Relaxed structures from a DFT study of these cases:
- off-center H on Si's site in CoSi (P213)
- interstitial H in CoSi (P213)
- off-center H on Co's site in CoSi (P213)

They can include metastable forms and reference structures, such as a clean host or a free molecule. Learned potentials proposed many of the starting structures, and made any amorphous part.

A periodic cell (Co108HSi108), relaxed in r2SCAN:
217
Lattice="13.1487 0 0 0 13.1487 0 0 0 13.1487" pbc="T T T"
Co 0.636 0.637 0.637
Co 5.023 0.638 0.636
Co 9.391 0.646 0.632
Co 0.638 5.022 0.639
Co 5.022 5.023 0.638
Co 9.403 5.025 0.638
Co 0.639 9.407 0.639
Co 5.024 9.404 0.638
Co 9.405 9.405 0.639
Si 1.511 2.885 0.688
Si 5.889 2.879 0.684
Si 10.263 2.888 0.676
Si 1.507 7.26 0.684
Si 5.89 7.26 0.685
Si 10.271 7.259 0.685
Si 1.534 11.615 0.657
Si 5.889 11.641 0.684
Si 10.264 11.646 0.681
Si 2.892 0.689 1.507
Si 7.255 0.688 1.506
Si 11.569 0.733 1.488
Si 2.88 5.073 1.505
Si 7.259 5.07 1.506
Si 11.642 5.07 1.505
Si 2.882 9.447 1.505
Si 11.64 9.44 1.505
Si 7.26 9.451 1.506
Co 3.746 2.834 1.554
Co 8.124 2.833 1.552
Co 12.513 2.827 1.554
Co 3.746 7.214 1.552
Co 8.127 7.214 1.553
Co 12.511 7.213 1.552
Co 3.741 11.596 1.552
Co 8.126 11.596 1.553
Co 12.512 11.594 1.555
H 0.201 12.948 1.991
Co 5.936 3.746 2.83
Co 10.319 3.743 2.827
Co 1.559 3.758 2.838
Co 1.555 8.126 2.83
Co 5.936 8.128 2.83
Co 10.317 8.124 2.832
Co 1.554 12.513 2.829
Co 5.936 12.509 2.829
Co 10.322 12.511 2.827
Si 5.072 1.508 2.877
Si 9.441 1.511 2.883
Si 0.703 1.579 2.924
Si 0.686 5.894 2.879
Si 5.07 5.89 2.877
Si 9.45 5.888 2.877
Si 0.684 10.256 2.88
Si 5.069 10.271 2.876
Si 9.449 10.269 2.876
Co 11.599 1.55 3.741
Co 2.838 1.554 3.747
Co 7.213 1.552 3.745
Si 3.704 3.702 3.7
Si 8.079 3.699 3.698
Si 12.457 3.708 3.702
Co 2.832 5.938 3.746
Co 7.213 5.936 3.744
Co 11.595 5.936 3.744
Si 3.699 8.081 3.698
Si 8.08 8.08 3.698
Si 12.463 8.077 3.699
Co 2.827 10.323 3.744
Co 7.212 10.318 3.744
Co 11.593 10.31 3.746
Si 3.709 12.463 3.701
Si 8.079 12.462 3.698
Si 12.416 12.445 3.771
Co 0.637 0.635 5.018
Co 5.025 0.64 5.023
Co 9.406 0.636 5.021
Co 0.64 5.025 5.024
Co 5.023 5.023 5.023
Co 9.405 5.02 5.021
Co 0.638 9.403 5.025
Co 5.021 9.405 5.02
Co 9.403 9.403 5.023
Si 1.516 2.885 5.08
Si 5.891 2.878 5.069
Si 10.273 2.876 5.067
Si 1.507 7.26 5.071
Si 5.89 7.26 5.069
Si 10.271 7.258 5.07
Si 1.503 11.638 5.076
Si 5.89 11.642 5.069
Si 10.261 11.633 5.077
Si 2.879 0.685 5.891
Si 7.26 0.685 5.89
Si 11.638 0.691 5.9
Co 3.746 2.831 5.937
Co 8.129 2.829 5.935
Co 12.513 2.829 5.934
Si 2.879 5.071 5.891
Si 7.261 5.068 5.889
Si 11.642 5.069 5.89
Co 3.746 7.214 5.936
Co 8.127 7.213 5.936
Co 12.51 7.212 5.937
Si 11.64 9.445 5.893
Si 2.878 9.451 5.889
Si 7.259 9.45 5.889
Co 3.744 11.596 5.935
Co 8.124 11.595 5.938
Co 12.502 11.589 5.95
Co 1.554 3.746 7.216
Co 5.936 3.745 7.213
Co 10.319 3.744 7.211
Co 1.554 8.127 7.214
Co 5.936 8.127 7.213
Co 10.317 8.125 7.215
Co 1.552 12.511 7.214
Co 5.935 12.51 7.213
Co 10.316 12.509 7.216
Si 0.686 1.506 7.261
Si 5.069 1.506 7.26
Si 9.45 1.506 7.261
Si 0.686 5.89 7.262
Si 5.069 5.889 7.26
Si 9.451 5.888 7.26
Si 0.687 10.269 7.264
Si 5.068 10.272 7.259
Si 9.449 10.269 7.263
Co 2.83 1.553 8.128
Co 7.213 1.553 8.127
Co 11.596 1.554 8.128
Si 3.699 3.698 8.082
Si 8.08 3.698 8.079
Si 12.463 3.698 8.08
Co 2.831 5.936 8.128
Co 7.213 5.935 8.127
Co 11.596 5.936 8.127
Si 3.699 8.079 8.08
Si 8.08 8.079 8.081
Si 12.463 8.079 8.082
Co 2.831 10.319 8.127
Co 7.212 10.318 8.127
Co 11.594 10.317 8.13
Si 3.698 12.463 8.08
Si 8.078 12.463 8.081
Si 12.461 12.463 8.085
Co 0.64 0.637 9.405
Co 5.021 0.638 9.404
Co 9.403 0.639 9.404
Si 10.27 2.878 9.449
Co 0.639 5.021 9.405
Co 5.021 5.021 9.404
Co 9.404 5.021 9.404
Co 0.639 9.402 9.405
Co 5.023 9.403 9.402
Co 9.404 9.403 9.406
Si 5.889 11.642 9.45
Si 1.507 2.878 9.451
Si 5.888 2.877 9.45
Si 1.507 7.258 9.452
Si 5.89 7.259 9.45
Si 10.272 7.259 9.452
Si 1.508 11.642 9.451
Si 10.269 11.641 9.451
Si 2.878 0.684 10.271
Si 7.258 0.686 10.271
Si 11.641 0.685 10.269
Co 3.743 2.829 10.319
Co 8.126 2.832 10.317
Co 12.509 2.831 10.316
Si 2.877 5.068 10.272
Si 7.259 5.069 10.271
Si 11.642 5.069 10.271
Co 3.745 7.211 10.317
Co 8.128 7.213 10.319
Co 12.51 7.212 10.319
Si 2.879 9.447 10.268
Si 11.642 9.449 10.272
Si 7.26 9.45 10.271
Co 3.745 11.595 10.317
Co 8.126 11.595 10.318
Co 12.51 11.593 10.318
Si 0.686 1.509 11.631
Si 5.068 1.506 11.641
Si 9.447 1.508 11.636
Co 1.552 3.744 11.597
Co 5.935 3.744 11.595
Co 10.317 3.746 11.594
Si 0.685 5.889 11.643
Si 5.069 5.889 11.642
Si 9.451 5.89 11.642
Co 1.553 8.125 11.595
Co 5.938 8.126 11.595
Co 10.32 8.128 11.597
Si 0.686 10.267 11.638
Si 5.072 10.269 11.639
Si 9.451 10.271 11.642
Co 1.552 12.51 11.599
Co 5.935 12.509 11.594
Co 10.315 12.511 11.594
Si 12.46 12.464 12.448
Co 2.825 1.553 12.514
Co 7.21 1.555 12.508
Co 11.595 1.555 12.502
Si 3.698 3.698 12.462
Si 8.078 3.7 12.461
Si 12.464 3.7 12.461
Co 2.83 5.936 12.509
Co 7.213 5.936 12.509
Co 11.596 5.936 12.51
Si 3.701 8.076 12.461
Si 8.081 8.08 12.463
Si 12.464 8.08 12.462
Co 2.842 10.306 12.498
Co 7.213 10.318 12.51
Co 11.596 10.322 12.515
Si 3.702 12.463 12.458
Si 8.076 12.462 12.46

A periodic cell (Co107HSi108), relaxed in r2SCAN:
216
Lattice="13.1487 0 0 0 13.1487 0 0 0 13.1487" pbc="T T T"
Co 5.035 0.645 0.627
Co 9.391 0.647 0.628
Co 0.632 5.026 0.647
Co 5.021 5.023 0.637
Co 9.404 5.024 0.638
Co 0.634 9.407 0.643
Co 5.022 9.405 0.639
Co 9.408 9.409 0.638
Si 1.507 11.622 0.623
Si 1.5 2.891 0.691
Si 5.893 2.885 0.682
Si 10.27 2.883 0.68
Si 1.507 7.261 0.685
Si 5.89 7.261 0.685
Si 10.272 7.261 0.684
Si 5.888 11.641 0.681
Si 10.264 11.651 0.677
Si 2.927 0.691 1.502
Si 7.259 0.689 1.506
Si 11.607 0.693 1.464
Co 3.749 2.838 1.548
Si 2.876 5.071 1.506
Si 7.26 5.072 1.506
Si 11.639 5.073 1.505
Si 11.642 9.45 1.506
Si 2.875 9.452 1.501
Si 7.261 9.452 1.504
Co 3.736 11.598 1.545
Co 12.548 11.659 1.541
Co 8.127 2.835 1.552
Co 12.539 2.786 1.555
Co 3.743 7.214 1.552
Co 8.129 7.215 1.552
Co 12.512 7.215 1.553
Co 8.126 11.598 1.552
H 0.385 12.975 1.736
Co 5.935 3.746 2.83
Co 10.33 3.741 2.823
Co 1.549 3.753 2.84
Co 1.554 8.131 2.831
Co 5.935 8.129 2.829
Co 10.319 8.127 2.83
Co 5.934 12.51 2.825
Co 10.319 12.51 2.823
Co 1.539 12.559 2.758
Si 5.073 1.51 2.874
Si 9.45 1.507 2.873
Si 0.685 1.561 2.94
Si 0.684 5.895 2.882
Si 5.068 5.891 2.877
Si 9.45 5.889 2.877
Si 0.68 10.266 2.875
Si 5.067 10.274 2.872
Si 9.45 10.272 2.874
Co 2.834 1.544 3.74
Co 11.597 1.546 3.741
Co 7.214 1.553 3.742
Si 3.699 3.699 3.698
Si 8.08 3.698 3.697
Si 12.455 3.708 3.703
Co 2.83 5.937 3.745
Co 7.213 5.937 3.744
Co 11.594 5.939 3.744
Si 3.697 8.082 3.696
Si 8.08 8.081 3.697
Si 12.463 8.08 3.699
Co 2.814 10.342 3.737
Co 7.212 10.32 3.743
Co 11.6 10.322 3.732
Si 3.705 12.463 3.698
Si 8.078 12.464 3.697
Si 12.43 12.461 3.747
Co 0.644 0.626 5.025
Co 5.023 0.64 5.02
Co 9.406 0.637 5.019
Co 0.638 5.024 5.024
Co 5.021 5.021 5.021
Co 9.406 5.018 5.018
Co 0.637 9.406 5.022
Co 5.017 9.408 5.016
Co 9.406 9.406 5.02
Si 1.515 2.882 5.078
Si 5.891 2.878 5.069
Si 10.274 2.874 5.068
Si 1.507 7.261 5.071
Si 5.889 7.261 5.067
Si 10.271 7.259 5.069
Si 1.502 11.637 5.079
Si 5.889 11.643 5.068
Si 10.264 11.636 5.072
Si 2.882 0.683 5.892
Si 7.261 0.685 5.889
Si 11.639 0.687 5.897
Co 3.744 2.829 5.935
Co 8.129 2.829 5.935
Co 12.514 2.825 5.934
Si 2.878 5.07 5.892
Si 7.26 5.068 5.889
Si 11.642 5.069 5.891
Co 3.744 7.215 5.934
Co 8.128 7.213 5.935
Co 12.51 7.213 5.937
Si 11.64 9.448 5.889
Si 2.876 9.452 5.887
Si 7.259 9.451 5.888
Co 3.742 11.596 5.935
Co 8.125 11.595 5.936
Co 12.503 11.591 5.942
Co 1.553 3.742 7.218
Co 5.935 3.744 7.213
Co 10.32 3.743 7.212
Co 1.553 8.128 7.214
Co 5.935 8.128 7.212
Co 10.317 8.126 7.214
Co 1.552 12.51 7.216
Co 5.935 12.51 7.212
Co 10.318 12.508 7.215
Si 0.687 1.506 7.266
Si 5.069 1.507 7.261
Si 9.45 1.505 7.26
Si 0.685 5.888 7.263
Si 5.068 5.889 7.26
Si 9.451 5.887 7.261
Si 0.685 10.27 7.263
Si 5.068 10.272 7.258
Si 9.45 10.271 7.262
Co 2.832 1.552 8.131
Co 7.213 1.552 8.128
Co 11.598 1.552 8.127
Si 3.696 3.696 8.083
Si 8.081 3.698 8.08
Si 12.465 3.696 8.081
Co 2.83 5.934 8.128
Co 7.213 5.935 8.127
Co 11.596 5.934 8.129
Si 3.698 8.079 8.08
Si 8.081 8.08 8.081
Si 12.461 8.08 8.082
Co 2.83 10.319 8.127
Co 7.212 10.318 8.127
Co 11.596 10.319 8.13
Si 3.697 12.463 8.082
Si 8.079 12.462 8.081
Si 12.462 12.46 8.085
Co 0.641 0.63 9.406
Co 5.019 0.638 9.405
Co 9.404 0.637 9.404
Co 0.639 5.018 9.406
Co 5.018 5.018 9.405
Co 9.407 5.019 9.407
Si 5.889 7.259 9.45
Co 0.638 9.402 9.405
Co 5.021 9.405 9.403
Co 9.408 9.406 9.408
Si 1.502 2.866 9.462
Si 5.887 2.877 9.45
Si 10.273 2.875 9.451
Si 1.505 7.256 9.451
Si 10.273 7.259 9.453
Si 1.507 11.64 9.453
Si 5.886 11.642 9.451
Si 10.275 11.642 9.458
Si 2.872 0.685 10.28
Si 7.259 0.685 10.27
Si 11.643 0.68 10.265
Co 3.739 2.821 10.332
Co 8.127 2.831 10.317
Co 12.511 2.821 10.319
Si 2.874 5.065 10.273
Si 7.26 5.069 10.271
Si 11.645 5.064 10.273
Co 3.745 7.209 10.317
Co 8.129 7.212 10.319
Co 12.51 7.212 10.321
Si 2.877 9.446 10.267
Si 7.262 9.451 10.271
Si 11.643 9.457 10.277
Co 3.735 11.6 10.326
Co 8.127 11.596 10.32
Co 12.519 11.599 10.332
Si 5.072 1.505 11.637
Si 9.448 1.507 11.636
Co 1.549 3.741 11.599
Co 5.936 3.744 11.594
Co 10.327 3.736 11.599
Si 0.683 5.884 11.644
Si 5.069 5.888 11.641
Si 9.453 5.888 11.642
Co 1.552 8.121 11.596
Co 5.938 8.126 11.594
Co 10.322 8.129 11.598
Si 0.681 10.258 11.637
Si 5.071 10.269 11.638
Si 9.46 10.278 11.644
Co 1.539 12.522 11.628
Co 5.931 12.509 11.593
Co 10.328 12.519 11.6
Si 0.653 1.468 11.685
Co 11.616 1.542 12.52
Co 2.781 1.55 12.549
Co 7.213 1.555 12.508
Si 3.697 3.698 12.462
Si 8.081 3.7 12.46
Si 12.475 3.684 12.47
Co 2.827 5.934 12.51
Co 7.214 5.937 12.51
Co 11.596 5.932 12.511
Si 3.702 8.074 12.461
Si 8.084 8.082 12.462
Si 12.462 8.08 12.464
Co 2.841 10.297 12.492
Co 7.214 10.319 12.509
Co 11.606 10.341 12.526
Si 3.687 12.469 12.47
Si 8.077 12.463 12.458
Si 12.515 12.525 12.499

A periodic cell (Co108HSi107, net moment 2.3 μB), relaxed in r2SCAN:
216
Lattice="13.1487 0 0 0 13.1487 0 0 0 13.1487" pbc="T T T"
Co 0.631 0.631 0.631
Co 5.017 0.638 0.634
Co 9.4 0.639 0.637
Co 0.634 5.017 0.638
Co 5.018 5.015 0.648
Co 9.406 5.021 0.637
Co 0.637 9.4 0.639
Co 5.021 9.402 0.64
Co 9.402 9.403 0.639
Si 1.502 2.875 0.68
Si 5.878 2.876 0.695
Si 10.275 2.878 0.684
Si 1.508 7.25 0.69
Si 5.885 7.251 0.698
Si 10.273 7.26 0.687
Si 1.503 11.641 0.683
Si 5.888 11.647 0.69
Si 10.269 11.642 0.685
Si 2.875 0.68 1.502
Si 7.25 0.69 1.508
Si 11.641 0.683 1.503
Co 3.735 2.811 1.544
Co 12.506 2.823 1.546
Si 7.266 5.077 1.5
Si 11.645 5.068 1.506
Si 11.642 9.45 1.506
Si 2.879 9.456 1.506
Si 7.257 9.452 1.508
Co 8.135 2.818 1.555
Si 2.901 5.05 1.557
Co 3.746 7.215 1.562
Co 8.13 7.211 1.56
Co 12.511 7.21 1.556
Co 3.745 11.595 1.553
Co 8.125 11.597 1.556
Co 12.507 11.593 1.552
Co 1.544 3.735 2.811
Co 10.326 3.747 2.831
Co 6.005 3.761 2.818
Co 1.555 8.135 2.818
Co 5.933 8.127 2.827
Co 10.319 8.129 2.83
Co 1.546 12.506 2.823
Co 5.929 12.529 2.832
Co 10.317 12.511 2.829
Si 0.68 1.502 2.875
Si 9.456 1.506 2.879
Si 5.05 1.557 2.901
Si 5.017 5.823 2.904
Si 0.695 5.878 2.876
Si 9.456 5.888 2.879
Si 0.684 10.275 2.878
Si 5.07 10.277 2.878
Si 9.449 10.273 2.878
H 3.093 3.093 3.093
Co 2.811 1.544 3.735
Co 7.215 1.562 3.746
Co 11.595 1.553 3.745
Si 8.096 3.694 3.705
Si 12.477 3.694 3.692
Co 11.599 5.938 3.746
Si 3.705 8.096 3.694
Si 8.076 8.082 3.697
Si 12.464 8.08 3.697
Co 2.831 10.326 3.747
Co 7.21 10.324 3.746
Co 11.593 10.319 3.746
Si 3.692 12.477 3.694
Si 8.075 12.469 3.697
Si 12.461 12.463 3.697
Co 7.2 5.934 3.753
Co 2.818 6.005 3.761
Co 0.638 0.634 5.017
Co 5.015 0.648 5.018
Co 9.402 0.64 5.021
Si 5.823 2.904 5.017
Co 0.648 5.018 5.015
Co 5.023 5.023 5.023
Co 9.409 5.024 5.024
Co 0.637 9.406 5.021
Co 5.024 9.409 5.024
Co 9.402 9.404 5.02
Si 1.557 2.901 5.05
Si 10.277 2.878 5.07
Si 1.5 7.266 5.077
Si 5.887 7.262 5.064
Si 10.273 7.261 5.068
Si 1.506 11.645 5.068
Si 10.269 11.645 5.069
Si 5.887 11.652 5.066
Si 2.904 5.017 5.823
Si 2.876 0.695 5.878
Si 7.251 0.698 5.885
Si 11.647 0.69 5.888
Co 8.127 2.827 5.933
Co 12.529 2.832 5.929
Si 7.262 5.064 5.887
Si 11.652 5.066 5.887
Co 3.753 7.2 5.934
Co 8.129 7.21 5.933
Co 12.512 7.213 5.939
Si 2.879 9.456 5.888
Si 7.26 9.453 5.889
Si 11.642 9.452 5.889
Co 3.746 11.599 5.938
Co 8.126 11.598 5.937
Co 12.509 11.595 5.937
Co 3.761 2.818 6.005
Si 0.69 1.508 7.25
Co 1.562 3.746 7.215
Co 10.324 3.746 7.21
Co 5.934 3.753 7.2
Co 1.56 8.13 7.211
Co 5.933 8.129 7.21
Co 10.319 8.128 7.213
Co 1.556 12.511 7.21
Co 5.939 12.512 7.213
Co 10.32 12.513 7.211
Si 5.077 1.5 7.266
Si 9.452 1.508 7.257
Si 0.698 5.885 7.251
Si 5.064 5.887 7.262
Si 9.453 5.889 7.26
Si 0.687 10.273 7.26
Si 5.068 10.273 7.261
Si 9.451 10.273 7.259
Co 2.818 1.555 8.135
Co 7.211 1.56 8.13
Co 11.597 1.556 8.125
Si 3.694 3.705 8.096
Si 8.082 3.697 8.076
Si 12.469 3.697 8.075
Co 2.827 5.933 8.127
Co 7.21 5.933 8.129
Co 11.598 5.937 8.126
Si 3.697 8.076 8.082
Si 8.079 8.079 8.079
Si 12.465 8.079 8.081
Co 2.83 10.319 8.129
Co 7.213 10.319 8.128
Co 11.595 10.319 8.128
Si 3.697 12.464 8.08
Si 8.081 12.465 8.079
Si 12.464 12.464 8.078
Co 0.639 0.637 9.4
Co 5.021 0.637 9.406
Co 9.403 0.639 9.402
Si 10.273 2.878 9.449
Co 0.64 5.021 9.402
Co 5.024 5.024 9.409
Co 9.404 5.02 9.402
Co 0.639 9.402 9.403
Co 5.02 9.402 9.404
Co 9.403 9.403 9.403
Si 1.506 11.642 9.45
Si 1.506 2.879 9.456
Si 5.888 2.879 9.456
Si 1.508 7.257 9.452
Si 5.889 7.26 9.453
Si 10.273 7.259 9.451
Si 5.889 11.642 9.452
Si 10.271 11.643 9.45
Si 2.878 0.684 10.275
Si 7.26 0.687 10.273
Si 11.642 0.685 10.269
Co 3.747 2.831 10.326
Co 8.129 2.83 10.319
Co 12.511 2.829 10.317
Si 2.878 5.07 10.277
Si 7.261 5.068 10.273
Si 11.645 5.069 10.269
Co 3.746 7.21 10.324
Co 8.128 7.213 10.319
Co 12.513 7.211 10.32
Si 2.878 9.449 10.273
Si 7.259 9.451 10.273
Si 11.643 9.45 10.271
Co 3.746 11.593 10.319
Co 8.128 11.595 10.319
Co 12.51 11.594 10.317
Si 0.683 1.503 11.641
Si 5.068 1.506 11.645
Si 9.45 1.506 11.642
Co 1.553 3.745 11.595
Co 5.938 3.746 11.599
Co 10.319 3.746 11.593
Si 0.69 5.888 11.647
Si 9.452 5.889 11.642
Co 1.556 8.125 11.597
Co 5.937 8.126 11.598
Co 10.319 8.128 11.595
Si 0.685 10.269 11.642
Si 5.069 10.269 11.645
Si 9.45 10.271 11.643
Co 1.552 12.507 11.593
Co 5.937 12.509 11.595
Co 10.317 12.51 11.594
Si 5.066 5.887 11.652
Co 2.823 1.546 12.506
Co 7.21 1.556 12.511
Co 11.593 1.552 12.507
Si 3.694 3.692 12.477
Si 8.08 3.697 12.464
Si 12.463 3.697 12.461
Co 2.832 5.929 12.529
Co 7.213 5.939 12.512
Co 11.595 5.937 12.509
Si 3.697 8.075 12.469
Si 8.079 8.081 12.465
Si 12.464 8.078 12.464
Co 2.829 10.317 12.511
Co 7.211 10.32 12.513
Co 11.594 10.317 12.51
Si 3.697 12.461 12.463
Si 8.078 12.464 12.464
Si 12.46 12.46 12.46
